Relaxed structures from a DFT study of a free-standing (110) film of 8 cation layers cut from monoclinic (P21/c) HfO2; with 1 × (O replaced by 2 F) on each face per 38 Å² cell

They can include metastable forms, forms that only their symmetry keeps from distorting, and reference structures, such as a clean host or a free molecule. Many lattices were held, and may come from another functional. Learned potentials proposed many of the starting structures, and made any amorphous part.

A film (4 F, 16 Hf and 30 O atoms), relaxed in r2SCAN+rVV10:
50
Lattice="5.2489 0 0 -0.8223 7.2154 0 0 0 30.2" pbc="T T F"
F 4.331 4.122 6.979
O 0.545 1.899 8.712
O 3.276 1.97 8.669
F 1.997 6.403 8.724
Hf 4.612 3.616 8.802
Hf 4.531 0.384 9.183
O 4.59 5.754 9.226
O 1.113 4.034 9.911
Hf 1.976 2.198 10.242
Hf 0.998 5.947 10.543
O 3.673 3.442 10.642
O 3.266 0.426 10.83
O 0.646 0.514 10.801
O -0.293 5.44 12.2
O 2.31 5.506 12.18
O 1.877 2.64 12.308
Hf 3.726 7.206 12.486
Hf 3.629 3.784 12.626
O 4.495 1.967 12.978
O 1.067 0.263 13.621
Hf 1.095 5.649 13.948
Hf 1.027 2.251 14.124
O -0.204 4.019 14.35
O 2.872 6.802 14.271
O 2.419 3.952 14.426
O 4.942 1.722 15.848
O 2.318 1.788 15.772
O 1.044 6.153 15.927
Hf 3.71 3.489 16.073
Hf 3.643 0.091 16.249
O 3.671 5.477 16.576
O 0.242 3.774 17.22
Hf 1.109 1.956 17.571
Hf 0.189 5.749 17.711
O 2.86 3.101 17.889
O 2.428 0.234 18.017
O 5.03 0.3 17.997
O 4.091 5.226 19.397
O 1.471 5.315 19.368
O 1.064 2.298 19.555
Hf 2.917 7.009 19.654
Hf 2.761 3.543 19.955
O 3.624 1.707 20.286
Hf 0.206 5.356 21.015
O -0.674 7.202 20.972
Hf 0.124 2.125 21.396
O 1.461 3.769 21.529
O 4.192 3.842 21.485
F 1.919 6.552 21.474
F 0.394 1.621 23.221
